Relaxed structures: amorphous SiO2/HfO2 with an oxide layer of 50% B and 50% Te

Each slab has the added oxide between SiO2 below and HfO2 above. Learned potentials melted, quenched and relaxed it. DFT then relaxed only its middle, for up to 12 steps.

A slab (B4Hf24O110Si24Te4), relaxed in r2SCAN:
166
Lattice="10.5 0 0 0 10.5 0 0 0 30" pbc="T T F"
O 9.98 6.447 5.444
O 8.835 9.25 5.465
O 1.002 4.284 5.79
O 8.344 1.584 5.871
Si 9.176 7.733 6.082
O 4.013 0.08 6.246
O 3.7 4.014 6.208
O 8.813 4.104 6.186
O 5.351 8.254 6.238
O 2.123 1.965 6.311
Si 10.143 5.045 6.285
O 7.734 7.048 6.275
Si 8.335 0.041 6.394
O 6.27 3.27 6.456
Si 2.203 3.553 6.616
Si 7.845 2.907 6.707
O 1.362 9.98 6.67
O 6.756 10.362 6.733
O 5.545 5.747 6.826
Si 2.582 0.539 6.898
Si 5.262 9.753 6.862
Si 5.084 4.227 7.024
Si 6.294 7.138 6.956
O 10.095 8.07 7.379
O 9.394 0.018 7.649
Si 0.196 9.522 7.735
O 10.331 5.324 7.887
O 1.98 3.914 8.204
O 7.871 2.614 8.322
O 4.989 9.603 8.449
O 2.798 0.661 8.497
O 6.611 7.559 8.503
O 4.756 4.007 8.593
Si 0.583 4.335 8.933
O 10.26 2.956 9.106
O 0.914 9.46 9.183
Si 5.733 8.587 9.464
Si 8.823 2.457 9.633
Si 2.043 0.016 9.761
Si 5.284 3.303 9.984
O 5.988 1.829 10.088
O 8.453 1.003 10.238
O 4.655 7.62 10.228
O 0.268 5.077 10.379
O 6.566 9.614 10.414
O 1.334 1.182 10.645
O 6.144 4.485 10.69
O 3.178 9.846 10.699
Si 6.949 0.668 10.829
O 3.931 3.109 10.84
O 8.661 3.483 10.889
Si 9.475 4.802 11.367
O 3.28 5.577 11.598
O 8.228 5.852 11.587
Si 4.221 6.934 11.64
Si 6.716 5.33 11.948
Si 3.385 3.993 12.069
Si 1.513 1.547 12.206
O 5.671 6.547 12.284
Si 3.389 9.689 12.308
O 6.943 0.829 12.427
O 2.095 3.059 12.459
O 3.388 8.056 12.513
O 10.153 4.603 12.811
O 2.302 0.268 12.874
O 0.08 1.572 12.955
O 4.78 10.106 13.014
O 6.693 4.455 13.323
O 4.344 4.005 13.35
Te 5.609 1.058 13.982
B 5.508 4.285 14.045
B 10.197 4.68 14.138
Si 10.475 1.806 14.535
O 0.089 3.493 14.828
O 10.021 5.828 14.857
O 8.939 1.51 14.973
O 3.859 1.3 15.079
O 1.142 1.023 15.324
O 5.454 4.353 15.368
O 6.287 10.427 15.36
O 2.888 9.403 15.487
Si 2.652 0.519 15.811
B 9.114 6.088 15.917
B 8.389 2.18 16.04
O 8.124 5.132 15.997
Te 4.015 7.918 16.024
O 7.109 2.503 16.209
O 9.274 7.03 16.841
O 9.357 2.528 17.034
O 1.799 3.13 17.016
Te 0.227 4.031 17.05
Hf 6.599 4.519 16.99
O 2.614 7.23 17.044
O 5.301 6.282 17.168
O 5.218 8.972 17.253
Te 5.804 0.44 17.421
O 2.782 0.648 17.422
O 7.556 0.435 18.223
O 7.409 5.833 18.616
O 7.346 3.321 18.706
O 0.392 5.919 18.689
Hf 2.112 1.933 18.827
O 3.783 3.044 18.838
O 7.43 8.356 18.817
O 0.301 8.511 18.848
O 0.216 0.903 18.95
O 0.137 3.381 18.905
Hf 9.123 7.123 18.91
Hf 5.749 7.204 18.853
Hf 1.933 7.273 18.998
Hf 8.939 1.947 19.14
O 3.841 7.975 19.184
O 5.396 0.018 19.447
O 5.392 5.634 20.097
O 2.359 0.373 20.174
O 2.313 5.659 20.221
Hf 7.28 4.517 20.325
Hf 7.335 9.692 20.297
Hf 0.295 9.891 20.314
Hf 3.916 4.223 20.373
Hf 0.43 4.696 20.421
Hf 3.847 9.548 20.411
O 8.867 0.474 20.535
O 9.114 5.713 20.468
O 1.986 3.156 20.796
O 8.982 3.159 20.808
O 1.967 8.445 20.814
O 9.078 8.467 20.761
O 5.648 3.241 20.924
O 5.696 8.458 20.884
O 0.319 4.352 22.474
O 3.818 4.35 22.477
O 7.322 4.355 22.48
O 0.324 9.601 22.487
O 3.833 9.604 22.485
O 7.328 9.606 22.49
O 0.324 1.827 22.669
O 3.824 1.828 22.675
O 7.324 1.831 22.681
O 0.324 7.08 22.673
O 3.824 7.081 22.672
O 7.324 7.082 22.68
Hf 2.073 2.946 22.959
Hf 5.573 2.946 22.966
Hf 9.075 2.947 22.962
Hf 2.075 8.197 22.967
Hf 5.575 8.198 22.971
Hf 9.075 8.2 22.972
Hf 0.326 0.364 24.064
Hf 3.825 0.362 24.066
Hf 7.326 0.364 24.071
Hf 0.322 5.61 24.057
Hf 3.82 5.611 24.059
Hf 7.322 5.611 24.064
O 2.071 4.321 24.427
O 5.571 4.321 24.433
O 9.073 4.322 24.431
O 2.078 9.572 24.436
O 5.576 9.574 24.441
O 9.076 9.573 24.444
O 2.072 1.514 24.49
O 5.572 1.514 24.495
O 9.079 1.515 24.492
O 2.073 6.76 24.488
O 5.57 6.76 24.495
O 9.075 6.761 24.492

A slab (B4Hf24O110Si24Te4), relaxed in r2SCAN:
166
Lattice="10.5 0 0 0 10.5 0 0 0 29" pbc="T T F"
O 6.786 10.088 5.08
O 1.712 0.873 5.209
O 9.535 0.22 5.285
O 4.285 0.281 5.273
O 4.627 8.132 5.34
O 7.779 2.079 5.639
O 3.583 2.873 5.632
O 4.343 5.45 5.587
O 2.183 6.984 5.655
Si 5.308 9.598 5.691
Si 8.001 0.454 5.818
Si 3.167 1.306 5.841
Si 0.483 0.132 6.02
O 9.868 6.897 5.964
Si 3.774 6.914 6.051
O 8.024 4.979 6.231
O 0.832 9.074 6.293
Si 4.42 4.039 6.415
Si 0.841 7.464 6.443
Si 7.532 3.424 6.563
O 5.934 3.531 6.622
Si 8.569 6.41 6.854
O 7.524 7.674 7.096
O 5.565 9.463 7.288
O 7.997 10.326 7.347
O 3.092 1.121 7.446
O 0.487 0.898 7.467
O 3.866 6.94 7.696
Si 7.041 9.083 7.849
O 8.294 2.97 7.915
O 3.903 4.361 7.929
O 1.005 6.893 7.967
Si 1.804 0.98 8.412
O 9.058 6.115 8.364
Si 3.947 5.738 8.802
Si 10.46 6.451 9.127
O 1.913 10.104 9.241
O 1.672 2.229 9.4
O 6.821 8.926 9.442
Si 8.24 2.567 9.468
O 5.384 5.832 9.602
O 9.239 1.31 9.684
O 0.5 5.185 10.001
O 2.917 5.837 10.017
O 6.784 2.078 10.068
O 10.323 7.677 10.164
O 4.202 9.345 10.216
O 8.746 3.79 10.416
Si 2.753 9.911 10.609
Si 5.732 9.068 10.656
Si 1.803 2.139 11.021
Si 1.831 5.112 10.957
Si 5.898 6.109 11.123
Si 9.581 0.93 11.224
O 7.51 5.935 11.18
O 2.847 0.902 11.301
O 2.272 3.624 11.418
Si 0.268 8.553 11.45
O 9.888 9.881 11.379
O 5.673 7.677 11.492
O 1.863 8.886 11.488
O 6.167 10.348 11.532
Si 6.717 1.366 11.555
O 0.339 1.846 11.645
Si 8.425 4.721 11.686
O 8.255 1.301 12.072
O 5.176 5.039 12.167
O 1.655 5.956 12.323
O 5.699 2.203 12.513
O 9.703 5.197 12.603
O 10.37 7.767 12.805
O 7.691 3.891 12.86
Si 0.33 6.272 13.209
Te 5.638 3.779 13.6
O 1.688 1.255 13.785
O 3.904 3.064 14.208
B 0.43 1.696 14.263
O 9.976 0.723 14.352
O 0.216 3.008 14.458
B 8.613 0.959 14.582
Hf 9.026 4.015 14.604
Te 7.689 8.445 14.637
O 7.71 10.451 14.574
Te 3.334 1.233 14.708
O 7.506 5.987 14.7
O 8.173 2.238 14.779
O 0.322 5.972 14.766
O 6.306 8.575 15.915
B 7.279 5.531 15.977
B 1.107 6.237 16.034
O 8.915 8.259 15.969
O 2.563 1.405 16.305
O 8.099 4.399 16.263
O 1.516 7.473 16.355
O 1.306 5.106 16.707
O 6.451 5.822 16.971
Te 7.352 8.456 17.768
O 3.528 9.814 18.115
O 1.009 9.926 18.099
O 6.251 10.048 18.053
O 8.707 9.995 18.131
O 1.03 2.737 18.21
O 6.279 2.779 18.165
O 3.534 2.886 18.228
O 8.821 6.085 18.153
Hf 2.217 8.224 18.158
O 8.781 2.758 18.271
O 3.224 6.336 18.26
Hf 2.203 4.439 18.398
Hf 7.548 4.495 18.392
Hf 2.184 1.078 18.498
Hf 7.437 1.177 18.669
O 5.825 7.951 19.327
O 0.708 7.844 19.421
O 5.911 4.818 19.605
Hf 10.1 9.768 19.643
Hf 10.152 2.826 19.719
Hf 4.873 2.904 19.686
O 0.684 4.753 19.684
Hf 4.599 6.382 19.741
Hf 4.815 9.811 19.666
Hf 9.848 6.361 19.756
O 0.713 1.027 19.982
O 5.955 1.083 20.026
O 3.445 1.056 20.121
O 8.721 1.058 20.211
O 8.644 4.523 20.205
O 3.43 4.561 20.191
O 8.773 8.141 20.187
O 3.409 8.163 20.159
O 4.599 2.838 21.837
O 9.85 2.834 21.834
O 4.6 6.337 21.836
O 9.849 6.333 21.834
O 4.599 9.835 21.836
O 9.849 9.832 21.834
O 2.071 2.834 22.033
O 7.322 2.833 22.031
O 2.071 6.336 22.031
O 7.32 6.333 22.029
O 2.071 9.836 22.032
O 7.32 9.834 22.03
Hf 3.183 1.085 22.32
Hf 8.434 1.084 22.316
Hf 3.184 4.587 22.32
Hf 8.435 4.584 22.316
Hf 3.185 8.086 22.319
Hf 8.434 8.084 22.317
Hf 0.597 2.833 23.42
Hf 5.849 2.834 23.422
Hf 0.596 6.333 23.42
Hf 5.848 6.333 23.42
Hf 0.598 9.833 23.421
Hf 5.848 9.833 23.421
O 1.742 1.083 23.844
O 4.55 1.087 23.794
O 6.992 1.083 23.843
O 9.799 1.086 23.792
O 1.741 4.584 23.842
O 4.55 4.59 23.796
O 6.992 4.583 23.842
O 9.8 4.585 23.793
O 1.742 8.084 23.844
O 4.551 8.087 23.795
O 6.993 8.083 23.84
O 9.8 8.084 23.792

A slab (B4Hf24O110Si24Te4), relaxed in r2SCAN:
166
Lattice="10.5 0 0 0 10.5 0 0 0 29" pbc="T T F"
O 10.209 9.089 5.146
O 7.659 10.104 5.137
O 9.969 1.146 5.234
O 5.078 9.391 5.211
O 5.818 1.536 5.251
O 4.571 6.675 5.327
O 2.568 8.235 5.347
O 1.618 2.688 5.497
Si 6.171 0 5.713
O 4.926 4.071 5.698
O 2.42 5.132 5.738
Si 9.177 10.267 5.667
Si 4.148 8.184 5.801
O 7.561 3.459 5.886
Si 1.2 8.951 5.861
O 1.77 10.483 5.872
Si 0.911 1.338 6.003
Si 6.017 2.934 6.091
Si 4.015 5.354 6.116
Si 1.333 4.062 6.331
O 10.188 4.301 6.338
Si 8.727 3.839 6.975
O 0.701 8.116 7.165
O 6.209 0.022 7.343
O 9.097 10.41 7.307
O 4.386 8.223 7.423
O 0.667 1.459 7.603
O 5.759 2.565 7.661
O 4.184 5.686 7.724
O 8.077 5.046 7.837
O 8.884 2.545 7.949
O 1.819 3.884 7.853
Si 9.695 1.157 8.193
Si 5.887 1.155 8.452
Si 4.749 7.035 8.484
O 6.361 6.863 8.694
Si 0.97 7.788 8.699
O 1.288 6.207 8.885
O 2.239 8.78 8.988
Si 7.498 5.774 9.15
O 4.5 1.144 9.305
Si 1.582 4.657 9.252
O 7.027 0.785 9.566
O 9.83 0.701 9.702
O 4.162 7.431 9.93
O 10.467 8.221 9.915
O 0.342 3.955 10.022
O 7.207 4.503 10.142
O 8.233 6.848 10.14
O 2.842 4.529 10.292
Si 3.09 8.569 10.343
Si 4.235 0.897 10.886
O 6.634 8.919 10.94
Si 6.893 0.032 11.017
O 3.612 9.933 10.969
Si 9.712 0.712 11.303
O 5.134 3.756 11.273
Si 7.183 7.433 11.279
O 3.201 1.998 11.538
O 6.01 6.302 11.508
O 2.082 8.039 11.474
Si 0.518 8.484 11.452
Si 10.344 3.77 11.553
Si 6.416 4.715 11.552
O 5.63 0.785 11.711
O 9.8 2.267 11.741
O 8.257 0.237 11.821
O 0.256 10.064 11.818
O 9.45 5.064 11.889
Te 3.403 3.845 11.993
O 10.474 7.453 12.544
O 1.118 3.836 12.599
O 7.994 7.32 12.66
O 7.124 4.292 12.946
Si 9.31 6.389 12.855
B 0.859 3.75 14.037
B 6.493 4.233 14.196
O 5.126 4.398 14.254
O 9.332 5.823 14.332
O 0.242 2.659 14.487
O 1.298 4.807 14.76
O 7.089 3.981 15.409
O 4.7 1.991 15.597
O 0.234 9.102 15.82
Te 10.467 5.891 15.893
O 2.025 1.397 16.017
O 8.405 8.86 16.006
O 2.415 8.254 16.217
B 9.528 9.664 16.151
Hf 5.171 3.92 16.283
O 5.857 7.586 16.258
Hf 0.193 2.209 16.447
O 9.859 4.174 16.463
O 9.396 0.477 16.579
O 3.655 5.192 16.626
B 1.369 9.023 16.638
O 8.561 6.2 16.774
Te 3.66 1.117 16.893
Hf 3.961 7.324 17.069
Te 7.439 7.817 17.304
O 3.966 2.839 17.828
Hf 8.122 4.327 17.768
O 6.179 5.176 17.803
O 1.339 9.679 17.827
O 6.703 2.554 17.979
O 1.333 2.863 18.011
O 1.146 5.824 17.978
O 6.879 9.814 18.033
O 9.297 2.549 18.14
O 4.343 8.8 18.287
Hf 7.984 0.949 18.43
Hf 2.679 4.517 18.486
O 3.759 6.351 18.844
O 9.698 8.01 19.055
O 9.105 5.033 19.262
O 4.397 0.811 19.436
O 9.556 0.543 19.578
Hf 0.111 6.291 19.635
Hf 0.479 9.473 19.626
Hf 5.502 9.624 19.597
Hf 0.301 2.374 19.702
Hf 5.355 2.549 19.665
Hf 5.501 5.81 19.724
O 4.131 4.166 19.92
O 6.849 0.896 20.131
O 1.331 4.27 20.142
O 6.327 7.698 20.082
O 1.483 0.858 20.156
O 6.697 4.195 20.192
O 1.481 7.8 20.224
O 0.254 2.527 21.798
O 5.505 2.53 21.802
O 0.259 6.03 21.8
O 5.508 6.028 21.801
O 0.257 9.532 21.801
O 5.508 9.531 21.802
O 2.783 2.529 22
O 8.033 2.528 21.997
O 2.787 6.027 21.999
O 8.036 6.029 21.995
O 2.786 9.529 21.998
O 8.034 9.529 22.005
Hf 1.672 0.778 22.284
Hf 6.922 0.779 22.287
Hf 1.672 4.279 22.285
Hf 6.922 4.279 22.284
Hf 1.674 7.779 22.284
Hf 6.923 7.778 22.286
Hf 4.258 2.528 23.389
Hf 9.509 2.527 23.385
Hf 4.26 6.027 23.388
Hf 9.508 6.027 23.386
Hf 4.26 9.529 23.387
Hf 9.512 9.527 23.389
O 0.307 0.779 23.758
O 3.114 0.779 23.811
O 5.556 0.78 23.76
O 8.366 0.78 23.813
O 0.304 4.278 23.756
O 3.113 4.279 23.813
O 5.555 4.277 23.758
O 8.364 4.279 23.808
O 0.306 7.78 23.757
O 3.116 7.779 23.81
O 5.556 7.777 23.759
O 8.365 7.776 23.812

A slab (B4Hf24O110Si24Te4), relaxed in r2SCAN:
166
Lattice="10.5 0 0 0 10.5 0 0 0 30" pbc="T T F"
O 7.376 3.233 5.327
O 6.539 0.26 5.735
Si 7.037 1.801 6.112
O 9.09 5.178 6.227
O 6.461 5.6 6.281
Si 7.638 4.477 6.368
O 8.537 1.467 6.64
O 4.227 7.091 6.741
O 10.352 9.984 6.697
O 6.605 8.215 6.8
O 0.634 2.072 6.92
O 5.668 2.308 6.852
O 10.481 7.232 6.955
Si 6.073 9.755 6.952
Si 5.798 6.813 7.11
O 4.453 9.65 7.088
Si 9.944 0.983 7.226
O 2.06 8.692 7.222
O 3.15 3.108 7.317
O 0.946 4.693 7.329
Si 10.15 5.696 7.352
Si 0.469 8.68 7.472
Si 3.575 8.362 7.559
Si 1.544 3.213 7.658
O 7.687 3.846 7.866
Si 4.573 2.698 7.978
O 6.627 10.364 8.367
O 5.784 6.479 8.717
O 9.738 0.863 8.827
O 9.519 5.755 8.846
O 4.537 1.378 8.934
O 5.279 3.87 8.892
O 3.736 7.984 9.148
O 0.088 8.867 9.054
O 1.504 2.949 9.246
Si 6.876 3.673 9.25
Si 5.978 0.838 9.499
O 6.963 2.117 9.685
Si 0.023 10.304 9.797
Si 5.01 7.304 9.858
O 1.513 0.431 9.988
Si 8.901 5.656 10.329
O 6.016 8.479 10.297
O 7.667 4.546 10.357
Si 1.541 1.968 10.549
O 8.203 7.019 10.847
O 5.844 0.342 11.059
O 4.601 6.468 11.173
O 9.748 10.254 11.216
O 0.175 2.175 11.42
O 10.066 5.35 11.416
O 2.737 2.2 11.6
Si 6.044 9.351 11.659
O 8.232 1.785 12.022
Si 9.704 1.096 12.144
Si 7.881 7.467 12.382
O 7.477 9.051 12.377
O 4.886 8.698 12.597
Te 6.698 2.531 12.734
Si 4.963 7.05 12.668
O 6.541 6.679 12.937
O 2.905 4.27 12.991
Si 10.182 5.786 12.996
O 2.105 10.269 12.976
Si 2.732 2.668 13.175
O 9.186 7.072 13.248
O 1.192 6.172 13.415
O 9.969 0.802 13.686
O 3.923 6.471 13.717
O 9.575 4.534 13.815
O 6.377 1.12 13.909
O 4.061 2.131 13.919
Si 2.606 5.525 13.94
B 2.466 9.505 13.863
O 1.41 2.488 14.092
O 7.372 3.65 14.13
B 8.527 4.285 14.658
O 2.93 8.655 14.73
Si 0.326 1.55 14.872
Te 5.227 1.801 15.534
O 2.548 5.197 15.505
O 1.098 0.458 15.756
O 9.749 2.316 15.794
O 6.42 8.778 15.77
O 4.419 0.189 15.883
O 8.479 4.69 15.938
B 2.45 8.222 15.972
O 1.152 8.212 16.237
Te 7.904 9.907 16.281
O 7.062 1.109 16.396
O 3.412 8.036 16.961
O 3.601 2.695 17.121
Te 6.298 5.303 17.127
Hf 5.096 9.246 17.226
Hf 2.428 4.36 17.313
Hf 0.824 9.854 17.37
Hf 9.095 3.337 17.453
O 0.658 3.625 17.687
O 9.464 9.978 17.831
O 6.966 3.729 17.853
O 7.06 9.639 18.028
O 7.307 6.512 18.094
O 4.636 5.365 18.267
O 1.761 5.906 18.462
O 4.58 0.198 18.566
O 1.713 0.658 18.685
O 9.337 4.807 18.866
O 8.963 1.807 18.961
Hf 3.505 1.931 18.999
O 4.95 8.189 19.033
O 1.346 8.582 18.97
Hf 3.037 7.3 19.178
O 2.651 3.706 19.467
Hf 8.293 10.063 19.7
Hf 0.714 4.618 19.833
B 9.906 1.795 19.946
O 5.051 2.761 19.904
Hf 8.328 6.245 19.923
O 8.546 8.201 19.951
Hf 4.821 4.635 20.297
O 0.092 2.816 20.425
Hf 4.841 9.751 20.355
Hf 1.594 9.98 20.372
O 10.096 0.488 20.574
O 6.635 0.138 20.658
O 6.543 5.703 20.701
O 3.31 5.983 20.706
O 3.099 8.658 20.709
O 3.24 0.68 20.775
O 10.201 6.054 20.814
O 1.395 4.619 22.437
O 4.889 4.62 22.436
O 8.392 4.624 22.431
O 1.389 9.87 22.434
O 4.897 9.871 22.432
O 8.388 9.872 22.434
O 1.39 1.895 22.634
O 4.894 1.895 22.628
O 8.392 1.9 22.619
O 1.394 7.145 22.629
O 4.892 7.147 22.625
O 8.391 7.148 22.627
Hf 3.141 0.783 22.917
Hf 6.644 0.78 22.916
Hf 10.139 0.782 22.918
Hf 3.142 6.03 22.922
Hf 6.641 6.032 22.917
Hf 10.141 6.034 22.917
Hf 1.391 3.368 24.021
Hf 4.893 3.365 24.019
Hf 8.391 3.366 24.013
Hf 1.392 8.616 24.017
Hf 4.893 8.616 24.017
Hf 8.391 8.617 24.018
O 3.143 2.217 24.445
O 6.646 2.215 24.442
O 10.137 2.219 24.444
O 3.141 4.658 24.395
O 6.64 4.657 24.387
O 10.14 4.66 24.388
O 3.143 7.469 24.445
O 6.64 7.466 24.444
O 10.141 7.468 24.443
O 3.142 9.909 24.386
O 6.641 9.909 24.392
O 10.136 9.91 24.389

A slab (B4Hf24O110Si24Te4), relaxed in r2SCAN:
166
Lattice="10.5 0 0 0 10.5 0 0 0 30" pbc="T T F"
O 6.931 1.698 5.476
O 6.355 4.455 5.706
O 7.755 9.486 5.701
O 8.863 3.273 5.825
O 6.727 7.056 5.976
Si 7.271 3.165 6.12
O 9.401 7.14 6.064
Si 6.895 0.259 6.278
O 0.881 2.665 6.314
O 5.298 10.439 6.28
O 4.234 6.1 6.391
Si 8.002 7.991 6.362
Si 5.842 5.8 6.521
O 1.516 6.285 6.529
O 3.029 1.208 6.898
O 3.01 3.944 6.921
Si 10.006 3.238 6.963
Si 2.876 5.554 7.114
Si 10.464 6.344 7.07
Si 2.219 2.569 7.232
O 10.113 4.796 7.409
Si 4.367 0.51 7.484
O 7.133 3.147 7.733
O 7.339 0.576 7.837
O 8.03 8.326 7.947
O 6.109 5.636 8.108
O 9.803 2.257 8.281
O 5.075 1.674 8.386
O 4.183 9.731 8.446
O 10.271 7.116 8.493
Si 6.678 1.872 8.604
O 2.779 5.827 8.714
O 1.797 2.549 8.812
Si 8.895 7.682 9.152
Si 0.295 2.909 9.448
Si 6.775 5.643 9.616
O 0.594 4.486 9.721
O 1.891 9.059 9.805
O 7.681 4.346 9.88
Si 3.512 9.309 9.897
Si 2.043 5.166 10.013
O 7.894 6.779 9.95
O 9.57 8.882 10.03
O 7.185 1.955 10.163
O 4.173 7.939 10.409
O 9.731 2.638 10.654
O 2.949 4.022 10.722
Si 0.526 9.22 10.697
Si 8.179 3.122 10.808
O 5.684 5.916 10.765
O 3.891 10.456 10.986
O 0.541 0.269 11.093
O 1.687 6.295 11.102
Si 5.135 7.261 11.533
O 6.216 8.332 12.049
Si 2.699 3.197 12.107
O 0.474 8.305 12.054
O 1.259 2.43 12.174
O 3.948 2.195 12.307
O 8.162 3.76 12.31
Te 7.524 9.956 12.348
Si 4.397 0.633 12.367
Si 0.14 1.133 12.423
Si 0.786 6.754 12.363
O 6.048 0.646 12.512
O 8.998 1.036 12.55
O 9.946 5.843 12.58
O 4.254 6.654 12.767
O 2.807 4.372 13.231
Si 9.093 4.644 13.303
Si 3.176 5.889 13.668
O 1.738 6.664 13.678
O 3.759 10.486 13.691
O 0.722 0.429 13.758
O 10.132 3.669 14.104
O 7.565 9.408 14.152
O 8.01 5.285 14.364
Hf 2.281 0.561 14.905
O 2.123 2.53 15.12
O 3.703 5.779 15.181
O 8.037 0.911 15.391
B 7.613 10.115 15.375
Te 0.957 3.967 15.523
Te 8.092 5.697 16.238
O 9.89 5.561 16.433
O 1.88 9.945 16.405
B 3.879 5.425 16.471
O 7.199 9.413 16.466
O -0.001 2.834 16.634
O 3.937 0.946 16.684
Te 5.349 2.152 16.684
O 7.52 3.954 16.892
Hf 8.786 1.911 16.966
O 4.996 5.963 17.141
O 3.126 4.54 17.167
O 3.855 8.04 17.266
O 6.721 1.263 17.602
B 4.884 7.273 17.595
O 9.564 0.355 17.805
Hf 3.117 9.824 17.962
O 5.13 3.13 18.328
Hf 6.789 9.65 18.436
O 5.839 7.626 18.56
O 4.931 10.061 18.784
O 8.583 2.732 18.871
O 8.8 8.461 18.919
O 1.558 8.594 18.901
O 2.041 0.668 19.145
Hf 6.985 4.04 19.159
Hf 3.598 4.286 19.208
Hf 10.397 9.751 19.179
O 1.441 3.847 19.299
O 8.059 5.643 19.325
O 3.149 6.139 19.721
O 7.593 0.123 19.998
O 5.375 5.128 19.981
B 0.482 4.412 20.125
O 0.25 5.749 20.275
Hf 8.719 7.142 20.39
Hf 1.739 7.337 20.446
Hf 8.534 1.667 20.547
Hf 1.587 2.005 20.454
Hf 5.099 7.079 20.458
O 10.375 0.733 20.572
O 3.301 3.071 20.829
O 7.117 3.146 20.928
O 10.415 3.389 20.924
O 6.915 7.927 20.92
O 10.428 8.35 20.933
O 3.488 8.276 20.976
O 1.687 1.886 22.604
O 5.19 1.887 22.603
O 8.685 1.88 22.601
O 1.682 7.135 22.602
O 5.188 7.137 22.599
O 8.691 7.13 22.6
O 1.688 4.411 22.793
O 5.187 4.413 22.79
O 8.687 4.406 22.796
O 1.688 9.661 22.793
O 5.187 9.663 22.791
O 8.689 9.658 22.793
Hf 3.437 3.296 23.085
Hf 6.936 3.293 23.086
Hf 10.438 3.292 23.085
Hf 3.436 8.547 23.082
Hf 6.936 8.544 23.081
Hf 10.437 8.541 23.086
Hf 1.688 0.628 24.186
Hf 5.188 0.629 24.184
Hf 8.688 0.627 24.184
Hf 1.687 5.879 24.184
Hf 5.188 5.88 24.181
Hf 8.688 5.878 24.184
O 3.438 1.921 24.556
O 6.938 1.92 24.56
O 10.435 1.918 24.556
O 3.438 4.73 24.61
O 6.934 4.73 24.611
O 10.439 4.728 24.611
O 3.436 7.171 24.552
O 6.937 7.171 24.552
O 10.435 7.169 24.561
O 3.439 9.979 24.612
O 6.936 9.979 24.607
O 10.438 9.977 24.612
